Relaxed structures from a DFT study of NH adsorbed on bare Co(0001)

They can include metastable forms and reference structures, such as a clean host or a free molecule. Learned potentials proposed many of the starting structures, and made any amorphous part.

A slab (64 Co, 1 H and 1 N atoms, net moment 115.1 μB), relaxed in r2SCAN+rVV10 with the first 32 atoms held:
66
Lattice="9.8533 0 0 -4.9267 8.5332 0 0 0 23" pbc="T T F"
Co 0 1.422 5
Co 2.463 1.422 5
Co 4.927 1.422 5
Co 7.39 1.422 5
Co -1.232 3.555 5
Co 1.232 3.555 5
Co 3.695 3.555 5
Co 6.158 3.555 5
Co -2.463 5.689 5
Co 0 5.689 5
Co 2.463 5.689 5
Co 4.927 5.689 5
Co -3.695 7.822 5
Co -1.232 7.822 5
Co 1.232 7.822 5
Co 3.695 7.822 5
Co 1.232 0.711 7.001
Co 3.695 0.711 7.001
Co 6.158 0.711 7.001
Co 8.622 0.711 7.001
Co 0 2.844 7.001
Co 2.463 2.844 7.001
Co 4.927 2.844 7.001
Co 7.39 2.844 7.001
Co -1.232 4.978 7.001
Co 1.232 4.978 7.001
Co 3.695 4.978 7.001
Co 6.158 4.978 7.001
Co -2.463 7.111 7.001
Co 0 7.111 7.001
Co 2.463 7.111 7.001
Co 4.927 7.111 7.001
Co -0.027 1.443 9.075
Co 2.429 1.444 9.062
Co 4.897 1.447 9.053
Co 7.369 1.444 9.06
Co -1.257 3.571 9.06
Co 1.199 3.568 9.063
Co 3.664 3.577 9.058
Co 6.131 3.576 9.055
Co -2.495 5.71 9.053
Co -0.03 5.71 9.055
Co 2.436 5.71 9.052
Co 4.897 5.713 9.058
Co -3.727 7.849 9.062
Co -1.262 7.845 9.055
Co 1.203 7.845 9.055
Co 3.672 7.851 9.063
Co 3.68 0.727 10.977
Co 6.131 0.726 10.975
Co 2.467 2.876 10.978
Co 4.904 2.855 10.982
Co 7.342 2.878 10.973
Co -1.253 5.003 10.975
Co 1.209 5 10.976
Co 3.663 5.002 10.982
Co 6.143 5.002 10.982
Co -2.479 7.125 10.976
Co -0.02 7.129 10.987
Co 2.438 7.129 10.976
Co 4.907 7.101 10.978
Co 1.267 0.697 11.069
Co 8.547 0.708 11.067
Co -0.029 2.92 11.067
N -0.014 1.437 12.202
H -0.008 1.434 13.218

A slab (64 Co, 1 H and 1 N atoms, net moment 116 μB), relaxed in r2SCAN+rVV10 with the first 32 atoms held:
66
Lattice="9.8533 0 0 -4.9267 8.5332 0 0 0 23" pbc="T T F"
Co 0 1.422 5
Co 2.463 1.422 5
Co 4.927 1.422 5
Co 7.39 1.422 5
Co -1.232 3.555 5
Co 1.232 3.555 5
Co 3.695 3.555 5
Co 6.158 3.555 5
Co -2.463 5.689 5
Co 0 5.689 5
Co 2.463 5.689 5
Co 4.927 5.689 5
Co -3.695 7.822 5
Co -1.232 7.822 5
Co 1.232 7.822 5
Co 3.695 7.822 5
Co 1.232 0.711 7.001
Co 3.695 0.711 7.001
Co 6.158 0.711 7.001
Co 8.622 0.711 7.001
Co 0 2.844 7.001
Co 2.463 2.844 7.001
Co 4.927 2.844 7.001
Co 7.39 2.844 7.001
Co -1.232 4.978 7.001
Co 1.232 4.978 7.001
Co 3.695 4.978 7.001
Co 6.158 4.978 7.001
Co -2.463 7.111 7.001
Co 0 7.111 7.001
Co 2.463 7.111 7.001
Co 4.927 7.111 7.001
Co -1.268 3.579 9.042
Co 1.192 3.579 9.043
Co -2.499 5.713 9.044
Co 2.423 5.712 9.043
Co -1.27 7.842 9.044
Co 1.193 7.842 9.042
Co -0.036 1.432 9.105
Co 2.415 1.436 9.063
Co 4.889 1.446 9.056
Co 7.363 1.438 9.06
Co 3.658 3.577 9.056
Co 6.119 3.577 9.055
Co -0.039 5.712 9.059
Co 4.891 5.724 9.063
Co -3.741 7.849 9.109
Co 3.668 7.849 9.105
Co 3.663 0.73 10.976
Co 6.126 0.73 10.974
Co -0.033 2.89 10.971
Co 2.432 2.861 10.976
Co 4.894 2.864 10.99
Co 7.358 2.863 10.974
Co -1.269 4.992 10.972
Co 1.207 4.992 10.971
Co 3.665 4.998 10.976
Co 6.126 4.996 10.976
Co -2.471 7.116 10.974
Co -0.031 7.136 10.972
Co 2.408 7.118 10.972
Co 1.233 0.746 11.143
Co 8.555 0.75 11.136
Co 4.898 7.093 11.143
N 9.811 0.025 12.308
H 9.802 0.03 13.324

A slab (64 Co, 1 H and 1 N atoms, net moment 103.7 μB), relaxed in rev-vdW-DF2 with the first 32 atoms held:
66
Lattice="9.8918 0 0 -4.9459 8.5665 0 0 0 23.0897" pbc="T T F"
Co 0 1.428 5.019
Co 2.473 1.428 5.019
Co 4.946 1.428 5.019
Co 7.419 1.428 5.019
Co -1.237 3.569 5.019
Co 1.237 3.569 5.019
Co 3.709 3.569 5.019
Co 6.182 3.569 5.019
Co -2.473 5.711 5.019
Co 0 5.711 5.019
Co 2.473 5.711 5.019
Co 4.946 5.711 5.019
Co -3.709 7.853 5.019
Co -1.237 7.853 5.019
Co 1.237 7.853 5.019
Co 3.709 7.853 5.019
Co 1.237 0.714 7.028
Co 3.709 0.714 7.028
Co 6.182 0.714 7.028
Co 8.656 0.714 7.028
Co 0 2.855 7.028
Co 2.473 2.855 7.028
Co 4.946 2.855 7.028
Co 7.419 2.855 7.028
Co -1.237 4.997 7.028
Co 1.237 4.997 7.028
Co 3.709 4.997 7.028
Co 6.182 4.997 7.028
Co -2.473 7.139 7.028
Co 0 7.139 7.028
Co 2.473 7.139 7.028
Co 4.946 7.139 7.028
Co 0.007 1.424 9.058
Co 2.479 1.419 9.092
Co 4.953 1.423 9.055
Co 7.426 1.425 9.071
Co -1.23 3.565 9.071
Co 1.241 3.565 9.059
Co 3.718 3.565 9.058
Co 6.189 3.565 9.069
Co -2.465 5.707 9.055
Co 0.006 5.704 9.059
Co 2.481 5.707 9.068
Co 4.955 5.706 9.059
Co -1.231 7.849 9.092
Co -3.698 7.851 9.092
Co 1.247 7.851 9.06
Co 3.716 7.851 9.059
Co 6.185 0.708 11.006
Co 8.666 0.709 11.006
Co 0.01 2.849 11.006
Co 4.948 2.848 11.004
Co 2.479 2.881 11.006
Co 7.425 2.852 11.017
Co -1.23 4.998 11.006
Co 1.243 4.992 11.005
Co 3.719 4.992 11.006
Co 6.19 4.999 11.004
Co 0.035 7.119 11.007
Co 2.48 7.136 11.006
Co 4.926 7.122 11.006
Co 1.222 0.723 11.112
Co 3.737 0.721 11.105
Co -2.466 7.111 11.104
N -2.457 8.557 12.269
H -2.441 8.548 13.294

A slab (64 Co, 1 H and 1 N atoms, net moment 106 μB), relaxed in vdW-DF2 with the first 32 atoms held:
66
Lattice="10.2031 0 0 -5.1016 8.8362 0 0 0 23.8165" pbc="T T F"
Co 0 1.472 5.178
Co 2.55 1.472 5.178
Co 5.102 1.472 5.178
Co 7.652 1.472 5.178
Co -1.276 3.681 5.178
Co 1.276 3.681 5.178
Co 3.826 3.681 5.178
Co 6.377 3.681 5.178
Co -2.55 5.891 5.178
Co 0 5.891 5.178
Co 2.55 5.891 5.178
Co 5.102 5.891 5.178
Co -3.826 8.1 5.178
Co -1.276 8.1 5.178
Co 1.276 8.1 5.178
Co 3.826 8.1 5.178
Co 1.276 0.736 7.25
Co 3.826 0.736 7.25
Co 6.377 0.736 7.25
Co 8.928 0.736 7.25
Co 0 2.945 7.25
Co 2.55 2.945 7.25
Co 5.102 2.945 7.25
Co 7.652 2.945 7.25
Co -1.276 5.155 7.25
Co 1.276 5.155 7.25
Co 3.826 5.155 7.25
Co 6.377 5.155 7.25
Co -2.55 7.363 7.25
Co 0 7.363 7.25
Co 2.55 7.363 7.25
Co 5.102 7.363 7.25
Co 0.013 1.466 9.349
Co 5.109 1.462 9.346
Co 1.283 3.674 9.342
Co 3.838 3.675 9.34
Co -2.539 5.889 9.346
Co 0.01 5.881 9.341
Co 5.114 5.884 9.341
Co 1.289 8.097 9.343
Co 3.836 8.098 9.342
Co 2.56 1.458 9.389
Co 7.663 1.468 9.358
Co -1.266 3.675 9.358
Co 6.388 3.675 9.357
Co 2.562 5.885 9.355
Co -3.808 8.098 9.389
Co -1.269 8.096 9.389
Co 6.385 0.73 11.348
Co 8.937 0.731 11.349
Co 0.009 2.94 11.349
Co 5.107 2.938 11.345
Co 2.557 2.979 11.339
Co 1.283 5.147 11.345
Co 3.84 5.146 11.345
Co -1.265 5.151 11.348
Co 6.385 5.154 11.345
Co 0.047 7.336 11.342
Co 5.075 7.342 11.339
Co 2.56 7.361 11.346
Co 7.66 2.941 11.359
Co 1.235 0.76 11.489
Co 3.88 0.752 11.482
Co -2.538 7.309 11.481
N -2.54 8.829 12.632
H -2.531 8.824 13.652

A slab (64 Co, 1 H and 1 N atoms, net moment 108.6 μB), relaxed in RPBE with the first 32 atoms held:
66
Lattice="10.0524 0 0 -5.0262 8.7056 0 0 0 23.4646" pbc="T T F"
Co 0 1.451 5.101
Co 2.513 1.451 5.101
Co 5.027 1.451 5.101
Co 7.539 1.451 5.101
Co -1.257 3.627 5.101
Co 1.257 3.627 5.101
Co 3.77 3.627 5.101
Co 6.282 3.627 5.101
Co -2.513 5.804 5.101
Co 0 5.804 5.101
Co 2.513 5.804 5.101
Co 5.026 5.804 5.101
Co -3.77 7.98 5.101
Co -1.257 7.98 5.101
Co 1.257 7.98 5.101
Co 3.77 7.98 5.101
Co 1.257 0.725 7.142
Co 3.77 0.725 7.142
Co 6.282 0.725 7.142
Co 8.796 0.725 7.142
Co 0 2.901 7.142
Co 2.513 2.901 7.142
Co 5.027 2.901 7.142
Co 7.539 2.901 7.142
Co -1.257 5.079 7.142
Co 1.257 5.079 7.142
Co 3.77 5.079 7.142
Co 6.282 5.079 7.142
Co -2.513 7.255 7.142
Co 0 7.255 7.142
Co 2.513 7.255 7.142
Co 5.027 7.255 7.142
Co 0.006 1.448 9.217
Co 5.026 1.445 9.215
Co 7.542 1.451 9.222
Co -1.255 3.625 9.222
Co 1.257 3.625 9.21
Co 3.773 3.626 9.207
Co 6.285 3.626 9.221
Co -2.509 5.806 9.215
Co 0.003 5.799 9.209
Co 2.517 5.802 9.222
Co 5.03 5.802 9.208
Co 1.263 7.98 9.21
Co 3.772 7.981 9.21
Co 2.516 1.442 9.252
Co -3.76 7.981 9.252
Co -1.256 7.98 9.253
Co 6.286 0.722 11.182
Co 8.802 0.723 11.183
Co 0.005 2.898 11.183
Co 2.515 2.931 11.177
Co 5.027 2.895 11.18
Co 7.542 2.9 11.191
Co -1.252 5.078 11.182
Co 1.26 5.074 11.18
Co 3.778 5.073 11.179
Co 6.288 5.081 11.18
Co 0.036 7.234 11.18
Co 5.001 7.239 11.177
Co 2.518 7.253 11.181
Co 1.236 0.738 11.309
Co 3.796 0.731 11.306
Co -2.505 7.229 11.305
N -2.51 8.703 12.476
H -2.508 8.702 13.499

The free adsorbate (1 H and 1 N atoms, net moment 2 μB), relaxed in rev-vdW-DF2:
2
pbc="F F F"
N 0.525 -0.02 0.006
H -0.525 0.02 -0.006

The free adsorbate (1 H and 1 N atoms, net moment 2 μB), relaxed in vdW-DF2:
2
pbc="F F F"
N 0.521 -0.02 0.006
H -0.521 0.02 -0.006

The free adsorbate (1 H and 1 N atoms, net moment 2 μB), relaxed in RPBE:
2
pbc="F F F"
N 0.525 -0.02 0.006
H -0.525 0.02 -0.006
